Relaxed structures from a DFT study of the fcc Ir(111) / 6.9 Si atoms per nm² / fcc Ir(111) junction

They can include metastable forms and reference structures, such as a clean host or a free molecule. Learned potentials proposed many of the starting structures, and made any amorphous part.

The stack (Ir86Si4), relaxed in r2SCAN under constraints:
90
Lattice="8.1564 0 0 -4.0782 7.0637 0 0 0 36" pbc="T T F"
Ir 0 1.57 6.5
Ir 2.719 1.57 6.5
Ir 5.438 1.57 6.5
Ir -1.359 3.924 6.5
Ir 1.359 3.924 6.5
Ir 4.078 3.924 6.5
Ir -2.719 6.279 6.5
Ir 0 6.279 6.5
Ir 2.719 6.279 6.5
Ir 1.359 0.785 8.72
Ir 4.078 0.785 8.72
Ir 6.797 0.785 8.72
Ir 0 3.139 8.72
Ir 2.719 3.139 8.72
Ir 5.438 3.139 8.72
Ir -1.359 5.494 8.72
Ir 1.359 5.494 8.72
Ir 4.078 5.494 8.72
Ir 4.083 2.344 10.888
Ir 6.793 2.348 10.902
Ir 1.348 2.351 10.901
Ir -2.705 4.711 10.916
Ir -0.009 4.715 10.932
Ir 2.7 4.716 10.893
Ir -1.351 7.055 10.92
Ir 1.348 7.063 10.926
Ir 4.074 7.061 10.896
Ir 0.002 1.557 13.118
Ir 2.732 1.575 13.13
Ir 5.438 1.585 13.129
Ir 1.352 3.918 13.109
Ir 4.063 3.939 13.132
Ir -2.701 6.276 13.11
Ir 2.73 6.28 13.13
Ir -1.373 3.957 13.293
Ir 0.008 6.31 13.548
Si 2.669 0.123 15.336
Si 5.603 0.062 15.348
Ir 6.786 2.249 15.344
Ir 1.359 2.314 15.338
Ir 4.091 2.406 15.332
Si 0.039 4.512 15.291
Si 5.258 4.602 15.269
Ir 2.552 4.771 15.342
Ir -3.961 6.935 15.334
Ir -1.364 5.375 17.089
Ir 4.1 0.643 17.341
Ir 1.372 0.698 17.536
Ir 6.807 0.689 17.522
Ir -0.019 3.046 17.529
Ir 5.435 3.039 17.535
Ir 2.716 3.064 17.532
Ir 4.078 5.405 17.521
Ir 1.348 5.401 17.577
Ir -0.003 1.488 19.745
Ir 2.722 1.481 19.742
Ir 5.426 1.487 19.736
Ir 4.081 3.846 19.741
Ir -1.367 3.861 19.737
Ir -2.705 6.193 19.737
Ir -0.03 6.203 19.715
Ir 1.341 3.855 19.752
Ir 2.703 6.195 19.754
Ir 1.357 2.276 21.95
Ir 1.35 6.983 21.942
Ir 4.075 2.275 21.974
Ir 6.791 2.279 21.953
Ir -0.01 4.636 21.971
Ir 2.713 4.626 21.978
Ir 5.432 4.63 21.966
Ir -1.37 6.987 21.968
Ir 4.075 6.983 21.954
Ir 1.354 0.705 24.158
Ir 4.073 0.705 24.158
Ir 6.792 0.705 24.158
Ir -0.005 3.059 24.158
Ir 2.714 3.059 24.158
Ir 5.432 3.059 24.158
Ir -1.365 5.414 24.158
Ir 1.354 5.414 24.158
Ir 4.073 5.414 24.158
Ir -0.005 1.49 26.378
Ir 2.714 1.49 26.378
Ir 5.432 1.49 26.378
Ir -1.365 3.844 26.378
Ir 1.354 3.844 26.378
Ir 4.073 3.844 26.378
Ir -2.724 6.199 26.378
Ir -0.005 6.199 26.378
Ir 2.714 6.199 26.378

The stack (Ir86Si4), relaxed in r2SCAN under constraints:
90
Lattice="8.1564 0 0 -4.0782 7.0637 0 0 0 36" pbc="T T F"
Ir 0 1.57 6.5
Ir 2.719 1.57 6.5
Ir 5.438 1.57 6.5
Ir -1.359 3.924 6.5
Ir 1.359 3.924 6.5
Ir 4.078 3.924 6.5
Ir -2.719 6.279 6.5
Ir 0 6.279 6.5
Ir 2.719 6.279 6.5
Ir 1.359 0.785 8.72
Ir 4.078 0.785 8.72
Ir 6.797 0.785 8.72
Ir 0 3.139 8.72
Ir 2.719 3.139 8.72
Ir 5.438 3.139 8.72
Ir -1.359 5.494 8.72
Ir 1.359 5.494 8.72
Ir 4.078 5.494 8.72
Ir 0.007 0.001 10.921
Ir 4.07 2.349 10.912
Ir 1.354 2.353 10.918
Ir 6.794 2.353 10.922
Ir -2.72 4.711 10.924
Ir -0.003 4.709 10.919
Ir 2.721 4.712 10.918
Ir -1.362 7.062 10.922
Ir 1.358 7.057 10.92
Ir 2.695 1.557 13.147
Ir 5.436 1.57 13.123
Ir -1.361 3.919 13.133
Ir 1.35 3.913 13.112
Ir 4.087 3.915 13.127
Ir -0.022 6.278 13.139
Ir 2.735 6.289 13.119
Ir 0.012 1.564 13.157
Ir -2.71 6.292 13.167
Ir 4.055 0.78 15.327
Ir 6.782 0.784 15.349
Ir 2.701 3.142 15.346
Ir 5.434 3.125 15.335
Ir -0.003 3.153 15.35
Ir 1.371 5.509 15.348
Ir 4.081 5.483 15.329
Ir -1.349 5.529 15.525
Ir 1.349 0.816 15.771
Ir 5.313 1.43 17.55
Ir 1.344 3.964 17.547
Si -2.761 6.074 17.511
Si 0.175 6.16 17.493
Si -0.168 1.626 17.572
Si 2.765 1.685 17.562
Ir -1.351 3.804 17.561
Ir 4.073 3.875 17.553
Ir 2.886 6.338 17.559
Ir -1.36 6.936 19.309
Ir 1.333 2.204 19.563
Ir 6.782 2.249 19.746
Ir 2.717 4.627 19.75
Ir 5.451 4.608 19.749
Ir 1.354 6.968 19.742
Ir 4.063 2.261 19.76
Ir -0.004 4.601 19.756
Ir 4.086 6.962 19.804
Ir 1.373 0.707 21.944
Ir 4.061 0.695 21.963
Ir 6.805 0.694 21.982
Ir 2.712 3.044 21.969
Ir -0.002 3.054 21.969
Ir 5.43 3.051 21.98
Ir -1.358 5.417 21.963
Ir 1.346 5.408 21.964
Ir 4.088 5.419 21.979
Ir -0.002 1.483 24.161
Ir 2.717 1.483 24.161
Ir 5.436 1.483 24.161
Ir -1.361 3.838 24.161
Ir 1.358 3.838 24.161
Ir 4.077 3.838 24.161
Ir -2.72 6.192 24.161
Ir -0.002 6.192 24.161
Ir 2.717 6.192 24.161
Ir 1.358 2.268 26.381
Ir 4.077 2.268 26.381
Ir 6.795 2.268 26.381
Ir -0.002 4.622 26.381
Ir 2.717 4.622 26.381
Ir 5.436 4.622 26.381
Ir -1.361 6.977 26.381
Ir 1.358 6.977 26.381
Ir 4.077 6.977 26.381

The stack (Ir95Si4), relaxed in r2SCAN under constraints:
99
Lattice="8.1564 0 0 -4.0782 7.0637 0 0 0 36" pbc="T T F"
Ir 0 1.57 6.5
Ir 2.719 1.57 6.5
Ir 5.438 1.57 6.5
Ir -1.359 3.924 6.5
Ir 1.359 3.924 6.5
Ir 4.078 3.924 6.5
Ir -2.719 6.279 6.5
Ir 0 6.279 6.5
Ir 2.719 6.279 6.5
Ir 1.359 0.785 8.72
Ir 4.078 0.785 8.72
Ir 6.797 0.785 8.72
Ir 0 3.139 8.72
Ir 2.719 3.139 8.72
Ir 5.438 3.139 8.72
Ir -1.359 5.494 8.72
Ir 1.359 5.494 8.72
Ir 4.078 5.494 8.72
Ir 2.714 0.002 10.919
Ir 5.434 0.005 10.912
Ir -1.361 2.356 10.918
Ir 1.359 2.353 10.918
Ir 4.077 2.357 10.923
Ir -0.003 4.709 10.922
Ir 2.719 4.707 10.921
Ir 5.432 4.701 10.92
Ir 4.076 7.059 10.917
Ir -0.008 1.579 13.113
Ir 2.728 1.584 13.141
Ir 5.434 1.59 13.149
Ir 1.352 3.923 13.132
Ir -2.722 6.257 13.119
Ir -0.004 6.274 13.124
Ir 2.703 6.271 13.126
Ir -1.374 3.911 13.155
Ir 4.082 3.905 13.166
Ir 1.363 0.765 15.347
Ir 4.083 0.804 15.336
Ir 6.807 0.795 15.349
Ir 1.349 5.502 15.336
Ir 4.066 5.492 15.332
Ir 0.012 3.132 15.351
Ir -1.353 5.503 15.351
Ir 2.743 3.111 15.515
Ir 5.47 3.134 15.772
Si 2.537 1.467 17.486
Ir 0.046 1.558 17.547
Si 3.928 4.056 17.514
Ir -0.055 6.437 17.55
Si 5.516 1.464 17.555
Si -1.226 4.037 17.571
Ir 1.262 3.964 17.56
Ir -2.749 6.111 17.557
Ir 2.682 6.298 17.551
Ir 3.974 2.405 19.31
Ir 6.688 2.439 19.563
Ir 2.641 0.04 19.739
Ir 8.09 0.033 19.75
Ir 2.631 4.737 19.745
Ir -0.076 4.763 19.742
Ir 5.369 0.049 19.754
Ir 1.272 2.397 19.751
Ir 5.353 4.742 19.789
Ir 5.357 3.15 21.932
Ir 1.293 0.824 21.959
Ir 4.012 0.838 21.954
Ir 6.723 0.83 21.96
Ir -0.076 3.169 21.953
Ir 2.66 3.162 21.954
Ir -1.439 5.52 21.97
Ir 1.288 5.53 21.962
Ir 4.011 5.511 21.969
Ir -0.07 1.605 24.191
Ir 2.649 1.603 24.183
Ir 5.366 1.597 24.185
Ir -1.433 3.954 24.159
Ir 1.292 3.955 24.17
Ir 4.01 3.951 24.188
Ir -2.793 6.313 24.195
Ir -0.07 6.314 24.171
Ir 2.65 6.314 24.167
Ir 2.648 0.033 26.375
Ir 5.367 0.033 26.375
Ir 8.085 0.033 26.375
Ir 1.288 2.388 26.375
Ir 4.007 2.388 26.375
Ir 6.726 2.388 26.375
Ir -0.071 4.742 26.375
Ir 2.648 4.742 26.375
Ir 5.367 4.742 26.375
Ir 1.288 0.818 28.595
Ir 4.007 0.818 28.595
Ir 6.726 0.818 28.595
Ir -0.071 3.173 28.595
Ir 2.648 3.173 28.595
Ir 5.367 3.173 28.595
Ir -1.43 5.527 28.595
Ir 1.288 5.527 28.595
Ir 4.007 5.527 28.595

The stack (Ir86Si4), relaxed in r2SCAN under constraints:
90
Lattice="8.1564 0 0 -4.0782 7.0637 0 0 0 36" pbc="T T F"
Ir 0 1.57 6.5
Ir 2.719 1.57 6.5
Ir 5.438 1.57 6.5
Ir -1.359 3.924 6.5
Ir 1.359 3.924 6.5
Ir 4.078 3.924 6.5
Ir -2.719 6.279 6.5
Ir 0 6.279 6.5
Ir 2.719 6.279 6.5
Ir 1.359 0.785 8.72
Ir 4.078 0.785 8.72
Ir 6.797 0.785 8.72
Ir 0 3.139 8.72
Ir 2.719 3.139 8.72
Ir 5.438 3.139 8.72
Ir -1.359 5.494 8.72
Ir 1.359 5.494 8.72
Ir 4.078 5.494 8.72
Ir 0.006 0.014 10.918
Ir 2.714 0.005 10.91
Ir 5.445 0.008 10.916
Ir -1.352 2.347 10.918
Ir 1.36 2.338 10.939
Ir 4.079 2.351 10.913
Ir -2.717 4.714 10.902
Ir 0.004 4.694 10.903
Ir 2.71 4.702 10.899
Ir 5.422 1.585 13.124
Ir -1.377 3.919 13.132
Ir 1.344 3.926 13.079
Ir 4.073 3.946 13.132
Ir -2.718 6.297 13.12
Ir 0.006 6.279 13.13
Ir 2.715 6.289 13.14
Ir 2.679 1.623 13.326
Ir -0.032 1.59 13.572
Si 1.511 0.643 15.322
Ir 4.204 0.731 15.333
Ir 5.405 3.149 15.318
Si 2.925 3.213 15.308
Ir 1.401 5.277 15.322
Ir -1.325 5.478 15.329
Ir 4.095 5.623 15.33
Si 6.688 0.646 15.391
Si -0.082 3.234 15.367
Ir 1.466 2.307 17.109
Ir -1.26 2.287 17.357
Ir 4.166 2.308 17.531
Ir -2.656 4.677 17.546
Ir 2.8 4.681 17.532
Ir -1.273 7.036 17.534
Ir 1.44 7.004 17.538
Ir 0.063 4.669 17.551
Ir -3.997 7.043 17.551
Ir 1.432 0.766 19.733
Ir 6.882 0.76 19.742
Ir 0.08 3.08 19.715
Ir 2.781 3.086 19.726
Ir 5.507 3.099 19.749
Ir 4.147 0.754 19.77
Ir -1.298 5.447 19.754
Ir 1.433 5.431 19.763
Ir 4.151 5.449 19.759
Ir 0.076 1.532 21.958
Ir 2.795 1.531 21.963
Ir 5.514 1.528 21.962
Ir -1.283 3.882 21.958
Ir 1.431 3.876 21.961
Ir 4.153 3.884 21.959
Ir -2.646 6.244 21.969
Ir 0.075 6.234 21.963
Ir 2.79 6.241 21.962
Ir -1.283 2.315 24.161
Ir 1.436 2.315 24.161
Ir 4.155 2.315 24.161
Ir -2.642 4.669 24.161
Ir 0.076 4.669 24.161
Ir 2.795 4.669 24.161
Ir -4.002 7.024 24.161
Ir -1.283 7.024 24.161
Ir 1.436 7.024 24.161
Ir 1.436 0.745 26.381
Ir 4.155 0.745 26.381
Ir 6.873 0.745 26.381
Ir 0.076 3.099 26.381
Ir 2.795 3.099 26.381
Ir 5.514 3.099 26.381
Ir -1.283 5.454 26.381
Ir 1.436 5.454 26.381
Ir 4.155 5.454 26.381

The stack (Ir86Si4), relaxed in r2SCAN under constraints:
90
Lattice="8.1564 0 0 -4.0782 7.0637 0 0 0 36" pbc="T T F"
Ir 0 1.57 6.5
Ir 2.719 1.57 6.5
Ir 5.438 1.57 6.5
Ir -1.359 3.924 6.5
Ir 1.359 3.924 6.5
Ir 4.078 3.924 6.5
Ir -2.719 6.279 6.5
Ir 0 6.279 6.5
Ir 2.719 6.279 6.5
Ir 1.359 0.785 8.72
Ir 4.078 0.785 8.72
Ir 6.797 0.785 8.72
Ir 0 3.139 8.72
Ir 2.719 3.139 8.72
Ir 5.438 3.139 8.72
Ir -1.359 5.494 8.72
Ir 1.359 5.494 8.72
Ir 4.078 5.494 8.72
Ir -0.002 0.004 10.923
Ir 2.713 0 10.906
Ir 5.43 0.003 10.927
Ir -1.357 2.362 10.909
Ir 1.356 2.356 10.912
Ir 4.076 2.35 10.901
Ir -2.717 4.709 10.935
Ir 0.002 4.712 10.909
Ir 2.715 4.708 10.924
Ir -0.002 1.586 13.141
Ir 2.709 1.57 13.137
Ir 5.448 1.58 13.128
Ir 1.336 3.918 13.142
Ir 4.081 3.922 13.124
Ir -2.72 6.275 13.142
Ir -0.014 6.27 13.138
Ir 2.711 6.278 13.131
Ir -1.34 3.93 13.163
Ir 1.356 0.766 15.346
Ir 4.074 0.791 15.343
Ir 6.81 0.774 15.347
Ir 5.442 3.13 15.309
Ir 1.341 5.49 15.336
Ir 2.71 3.132 15.354
Ir 4.062 5.477 15.351
Ir -1.386 5.435 15.534
Ir -0.004 3.1 15.776
Ir 5.436 0.042 17.549
Ir 4.221 2.491 17.543
Si 5.262 4.837 17.518
Si 0.041 4.916 17.527
Ir 4.083 7.024 17.543
Ir 2.705 0.132 17.555
Si 6.752 2.233 17.579
Si 1.531 2.314 17.591
Ir 2.573 4.655 17.555
Ir -1.36 4.044 19.327
Ir 0.021 1.708 19.578
Ir 4.082 4.011 19.747
Ir -0.018 6.371 19.75
Ir 2.729 1.668 19.752
Ir 5.45 1.654 19.766
Ir 1.349 4.014 19.794
Ir -2.719 6.38 19.756
Ir 2.717 6.353 19.755
Ir -0.017 3.211 21.947
Ir 1.359 0.864 21.971
Ir 4.082 0.864 21.984
Ir 6.8 0.872 21.972
Ir 2.707 3.223 21.984
Ir 5.45 3.221 21.966
Ir -1.364 5.564 21.965
Ir 1.346 5.562 21.979
Ir 4.088 5.572 21.967
Ir -0.002 0.079 24.164
Ir 2.717 0.079 24.164
Ir 5.436 0.079 24.164
Ir -1.361 2.434 24.164
Ir 1.357 2.434 24.164
Ir 4.076 2.434 24.164
Ir -2.721 4.788 24.164
Ir -0.002 4.788 24.164
Ir 2.717 4.788 24.164
Ir -0.002 1.649 26.384
Ir 2.717 1.649 26.384
Ir 5.436 1.649 26.384
Ir -1.361 4.004 26.384
Ir 1.357 4.004 26.384
Ir 4.076 4.004 26.384
Ir -2.721 6.358 26.384
Ir -0.002 6.358 26.384
Ir 2.717 6.358 26.384

The stack (Ir86Si4), relaxed in r2SCAN under constraints:
90
Lattice="8.1564 0 0 -4.0782 7.0637 0 0 0 36" pbc="T T F"
Ir 0 1.57 6.5
Ir 2.719 1.57 6.5
Ir 5.438 1.57 6.5
Ir -1.359 3.924 6.5
Ir 1.359 3.924 6.5
Ir 4.078 3.924 6.5
Ir -2.719 6.279 6.5
Ir 0 6.279 6.5
Ir 2.719 6.279 6.5
Ir 1.359 0.785 8.72
Ir 4.078 0.785 8.72
Ir 6.797 0.785 8.72
Ir 0 3.139 8.72
Ir 2.719 3.139 8.72
Ir 5.438 3.139 8.72
Ir -1.359 5.494 8.72
Ir 1.359 5.494 8.72
Ir 4.078 5.494 8.72
Ir 0.014 0.002 10.916
Ir 2.711 0.005 10.933
Ir 5.419 0.005 10.893
Ir 1.37 2.347 10.919
Ir 4.066 2.354 10.927
Ir 6.793 2.351 10.895
Ir -0.011 4.707 10.9
Ir 2.723 4.699 10.886
Ir 5.433 4.702 10.902
Ir 0.02 1.566 13.095
Ir 5.45 1.57 13.132
Ir -1.357 3.909 13.118
Ir 1.373 3.926 13.132
Ir 4.08 3.935 13.124
Ir -0.01 6.271 13.111
Ir 2.705 6.292 13.133
Ir -2.733 6.312 13.314
Ir 2.729 1.597 13.562
Ir 5.288 0.056 15.333
Ir -1.215 2.208 15.328
Si 1.312 2.465 15.345
Ir 5.422 4.582 15.338
Ir -0.001 4.664 15.333
Ir 2.733 4.747 15.322
Si -1.315 6.86 15.308
Si 3.906 6.934 15.283
Si 4.247 2.392 15.372
Ir 1.344 0.661 17.092
Ir 2.729 3.007 17.337
Ir 6.78 0.69 17.522
Ir 5.447 3.032 17.527
Ir 0.006 3.055 17.541
Ir -1.378 5.398 17.528
Ir 1.355 5.415 17.538
Ir 4.077 5.387 17.53
Ir 4.053 0.695 17.562
Ir 1.37 2.247 19.708
Ir 4.058 2.259 19.737
Ir 2.72 4.619 19.744
Ir -1.38 6.98 19.729
Ir 4.093 6.974 19.72
Ir 6.815 2.251 19.758
Ir 0.011 4.621 19.75
Ir 5.43 4.624 19.767
Ir 1.363 6.969 19.754
Ir 0.006 1.475 21.956
Ir 2.714 1.476 21.953
Ir 5.434 1.479 21.957
Ir -1.357 3.827 21.958
Ir 1.358 3.827 21.953
Ir 4.075 3.829 21.958
Ir -2.724 6.185 21.959
Ir -0.006 6.189 21.964
Ir 2.717 6.185 21.953
Ir 1.356 0.69 24.156
Ir 4.075 0.69 24.156
Ir 6.794 0.69 24.156
Ir -0.003 3.044 24.156
Ir 2.716 3.044 24.156
Ir 5.434 3.044 24.156
Ir -1.363 5.399 24.156
Ir 1.356 5.399 24.156
Ir 4.075 5.399 24.156
Ir 1.356 2.259 26.376
Ir 4.075 2.259 26.376
Ir 6.794 2.259 26.376
Ir -0.003 4.614 26.376
Ir 2.716 4.614 26.376
Ir 5.434 4.614 26.376
Ir -1.363 6.968 26.376
Ir 1.356 6.968 26.376
Ir 4.075 6.968 26.376

The stack (Ir95Si4), relaxed in r2SCAN under constraints:
99
Lattice="8.1564 0 0 -4.0782 7.0637 0 0 0 36" pbc="T T F"
Ir 0 1.57 6.5
Ir 2.719 1.57 6.5
Ir 5.438 1.57 6.5
Ir -1.359 3.924 6.5
Ir 1.359 3.924 6.5
Ir 4.078 3.924 6.5
Ir -2.719 6.279 6.5
Ir 0 6.279 6.5
Ir 2.719 6.279 6.5
Ir 1.359 0.785 8.72
Ir 4.078 0.785 8.72
Ir 6.797 0.785 8.72
Ir 0 3.139 8.72
Ir 2.719 3.139 8.72
Ir 5.438 3.139 8.72
Ir -1.359 5.494 8.72
Ir 1.359 5.494 8.72
Ir 4.078 5.494 8.72
Ir 0.003 0 10.904
Ir 2.718 0.004 10.925
Ir 5.441 0.001 10.928
Ir 1.36 2.355 10.912
Ir 4.074 2.361 10.907
Ir 6.796 2.351 10.9
Ir 0.003 4.709 10.924
Ir 2.713 4.712 10.91
Ir 5.433 4.708 10.936
Ir 0.008 1.571 13.136
Ir 2.717 1.586 13.142
Ir 5.425 1.581 13.126
Ir -1.37 3.92 13.125
Ir 1.379 3.918 13.142
Ir -2.725 6.276 13.142
Ir 0.002 6.278 13.134
Ir 2.728 6.27 13.135
Ir 4.054 3.928 13.163
Ir 1.36 0.766 15.345
Ir 6.799 0.789 15.346
Ir 5.431 3.128 15.306
Ir 1.375 5.488 15.341
Ir 4.065 0.773 15.351
Ir 0.003 3.13 15.357
Ir -1.344 5.479 15.353
Ir 4.104 5.435 15.534
Ir 2.717 3.102 15.786
Ir 5.442 0.037 17.545
Ir 0.02 0.126 17.549
Ir 6.643 2.491 17.539
Ir 0.118 4.66 17.546
Si -2.549 4.847 17.525
Si 2.673 4.909 17.54
Ir -1.367 7.035 17.535
Si 4.124 2.238 17.582
Si 1.187 2.327 17.609
Ir 4.095 4.034 19.324
Ir 2.712 1.684 19.578
Ir -0.01 1.662 19.749
Ir -1.342 4.005 19.745
Ir -2.713 6.372 19.745
Ir 2.739 6.362 19.747
Ir 5.436 1.639 19.764
Ir 1.385 3.998 19.762
Ir 0.007 6.345 19.76
Ir 4.07 2.447 21.93
Ir -2.731 4.782 21.941
Ir 2.74 4.775 21.947
Ir 0.01 0.068 21.983
Ir 2.72 0.074 21.963
Ir 5.429 0.07 21.969
Ir -1.374 2.442 21.977
Ir 1.382 2.434 21.955
Ir 0 4.788 21.972
Ir 1.364 0.864 24.177
Ir 4.083 0.865 24.174
Ir 6.798 0.865 24.178
Ir 0.006 3.213 24.177
Ir 2.726 3.217 24.172
Ir 5.434 3.218 24.176
Ir -1.355 5.571 24.174
Ir 1.368 5.568 24.184
Ir 4.085 5.571 24.177
Ir 0.006 1.649 26.375
Ir 2.725 1.649 26.375
Ir 5.444 1.649 26.375
Ir -1.353 4.004 26.375
Ir 1.365 4.004 26.375
Ir 4.084 4.004 26.375
Ir -2.713 6.358 26.375
Ir 0.006 6.358 26.375
Ir 2.725 6.358 26.375
Ir 0.006 0.079 28.595
Ir 2.725 0.079 28.595
Ir 5.444 0.079 28.595
Ir -1.353 2.434 28.595
Ir 1.365 2.434 28.595
Ir 4.084 2.434 28.595
Ir -2.713 4.788 28.595
Ir 0.006 4.788 28.595
Ir 2.725 4.788 28.595

The stack (Ir95Si4), relaxed in r2SCAN under constraints:
99
Lattice="8.1564 0 0 -4.0782 7.0637 0 0 0 36" pbc="T T F"
Ir 0 1.57 6.5
Ir 2.719 1.57 6.5
Ir 5.438 1.57 6.5
Ir -1.359 3.924 6.5
Ir 1.359 3.924 6.5
Ir 4.078 3.924 6.5
Ir -2.719 6.279 6.5
Ir 0 6.279 6.5
Ir 2.719 6.279 6.5
Ir 1.359 0.785 8.72
Ir 4.078 0.785 8.72
Ir 6.797 0.785 8.72
Ir 0 3.139 8.72
Ir 2.719 3.139 8.72
Ir 5.438 3.139 8.72
Ir -1.359 5.494 8.72
Ir 1.359 5.494 8.72
Ir 4.078 5.494 8.72
Ir 5.434 0.002 10.897
Ir -1.36 2.356 10.916
Ir 1.358 2.354 10.902
Ir 4.075 2.352 10.914
Ir -0.005 4.708 10.904
Ir 2.718 4.709 10.906
Ir 5.431 4.708 10.908
Ir -1.36 7.062 10.917
Ir 4.074 7.061 10.906
Ir -0.014 1.572 13.137
Ir 2.722 1.578 13.132
Ir -1.361 3.905 13.144
Ir 1.356 3.917 13.145
Ir 4.083 3.904 13.144
Ir -2.72 6.271 13.125
Ir 0.014 6.273 13.113
Ir 2.718 6.298 13.125
Ir 5.444 1.599 13.163
Ir 5.46 0.004 15.313
Ir 0.019 0.005 15.36
Ir 1.377 2.338 15.351
Ir 0.008 4.688 15.376
Ir 2.719 4.707 15.358
Ir 5.443 4.676 15.363
Ir -1.345 7.044 15.356
Ir 4.135 2.289 15.577
Ir -1.318 2.333 15.819
Si 3.875 0.707 17.537
Ir 1.38 0.782 17.532
Ir 2.584 3.19 17.55
Ir -1.368 5.399 17.546
Ir 4.048 5.505 17.544
Ir 1.325 5.695 17.538
Si 6.883 0.679 17.599
Si 0.102 3.286 17.627
Si 5.296 3.282 17.559
Ir 5.342 1.602 19.337
Ir -0.084 1.622 19.599
Ir 2.643 1.606 19.745
Ir -1.427 3.934 19.746
Ir 4.004 3.944 19.748
Ir 1.292 3.977 19.761
Ir -2.773 6.303 19.767
Ir -0.071 6.301 19.756
Ir 2.667 6.308 19.772
Ir 4.029 0.829 21.947
Ir 6.728 0.835 21.936
Ir 5.378 3.152 21.949
Ir 1.303 0.817 21.969
Ir -0.074 3.157 21.959
Ir 2.663 3.162 21.987
Ir -1.42 5.53 21.978
Ir 1.298 5.547 21.984
Ir 4.03 5.532 21.976
Ir 2.657 0.032 24.178
Ir 5.378 0.039 24.181
Ir 8.092 0.034 24.178
Ir 1.295 2.388 24.182
Ir 4.016 2.385 24.181
Ir 6.733 2.384 24.177
Ir -0.06 4.739 24.182
Ir 2.656 4.745 24.183
Ir 5.377 4.735 24.187
Ir -0.064 1.601 26.38
Ir 2.655 1.601 26.38
Ir 5.373 1.601 26.38
Ir -1.424 3.956 26.38
Ir 1.295 3.956 26.38
Ir 4.014 3.956 26.38
Ir -2.783 6.31 26.38
Ir -0.064 6.31 26.38
Ir 2.655 6.31 26.38
Ir 1.295 0.816 28.6
Ir 4.014 0.816 28.6
Ir 6.733 0.816 28.6
Ir -0.064 3.171 28.6
Ir 2.655 3.171 28.6
Ir 5.373 3.171 28.6
Ir -1.424 5.525 28.6
Ir 1.295 5.525 28.6
Ir 4.014 5.525 28.6

The stack (Ir86Si4), relaxed in r2SCAN under constraints:
90
Lattice="8.1564 0 0 -4.0782 7.0637 0 0 0 36" pbc="T T F"
Ir 0 1.57 6.5
Ir 2.719 1.57 6.5
Ir 5.438 1.57 6.5
Ir -1.359 3.924 6.5
Ir 1.359 3.924 6.5
Ir 4.078 3.924 6.5
Ir -2.719 6.279 6.5
Ir 0 6.279 6.5
Ir 2.719 6.279 6.5
Ir 1.359 0.785 8.72
Ir 4.078 0.785 8.72
Ir 6.797 0.785 8.72
Ir 0 3.139 8.72
Ir 2.719 3.139 8.72
Ir 5.438 3.139 8.72
Ir -1.359 5.494 8.72
Ir 1.359 5.494 8.72
Ir 4.078 5.494 8.72
Ir 5.432 0.002 10.931
Ir 1.354 2.347 10.904
Ir 6.79 2.344 10.929
Ir 4.081 2.356 10.906
Ir -0.004 4.707 10.899
Ir 2.718 4.703 10.931
Ir 5.425 4.709 10.929
Ir -1.368 7.063 10.904
Ir 4.064 7.055 10.921
Ir -0.022 1.562 13.139
Ir 2.729 1.575 13.108
Ir -1.38 3.912 13.125
Ir 1.34 3.916 13.129
Ir -2.736 6.263 13.139
Ir -0.017 6.266 13.129
Ir 2.705 6.271 13.148
Ir 5.444 1.579 13.173
Ir 4.09 3.925 13.173
Ir 1.364 0.788 15.254
Ir 4.081 0.785 15.316
Ir 0.039 3.148 15.347
Ir 2.72 3.142 15.316
Ir -1.332 5.523 15.347
Ir 1.372 5.501 15.319
Ir 6.823 0.793 15.517
Ir 4.099 5.512 15.517
Ir 5.469 3.158 15.564
Si 1.208 2.508 17.47
Si -1.302 6.856 17.47
Ir 0.397 0.229 17.589
Ir 3.805 2.197 17.569
Ir -0.994 4.135 17.569
Ir 2.415 4.598 17.57
Ir 1.112 6.856 17.57
Si 6.361 1.875 17.713
Si 4.804 4.572 17.713
Ir 2.124 1.227 19.572
Ir 0.753 3.597 19.628
Ir -0.587 5.918 19.627
Ir -0.608 1.214 19.819
Ir -3.331 5.93 19.819
Ir 4.847 1.221 19.854
Ir -1.955 3.581 19.915
Ir 3.481 3.587 19.854
Ir 2.123 5.935 19.852
Ir 0.751 2.004 22.01
Ir 3.445 1.989 22.024
Ir 6.187 1.999 22.045
Ir 2.09 4.349 22.038
Ir 4.825 4.358 22.045
Ir -1.967 6.712 22.01
Ir 0.733 6.7 22.038
Ir 3.46 6.707 22.05
Ir -0.609 4.357 22.05
Ir 0.746 0.431 24.225
Ir 3.465 0.431 24.225
Ir 6.183 0.431 24.225
Ir -0.614 2.785 24.225
Ir 2.105 2.785 24.225
Ir 4.824 2.785 24.225
Ir -1.973 5.14 24.225
Ir 0.746 5.14 24.225
Ir 3.465 5.14 24.225
Ir -0.614 1.215 26.445
Ir 2.105 1.215 26.445
Ir 4.824 1.215 26.445
Ir -1.973 3.57 26.445
Ir 0.746 3.57 26.445
Ir 3.465 3.57 26.445
Ir -3.333 5.925 26.445
Ir -0.614 5.925 26.445
Ir 2.105 5.925 26.445
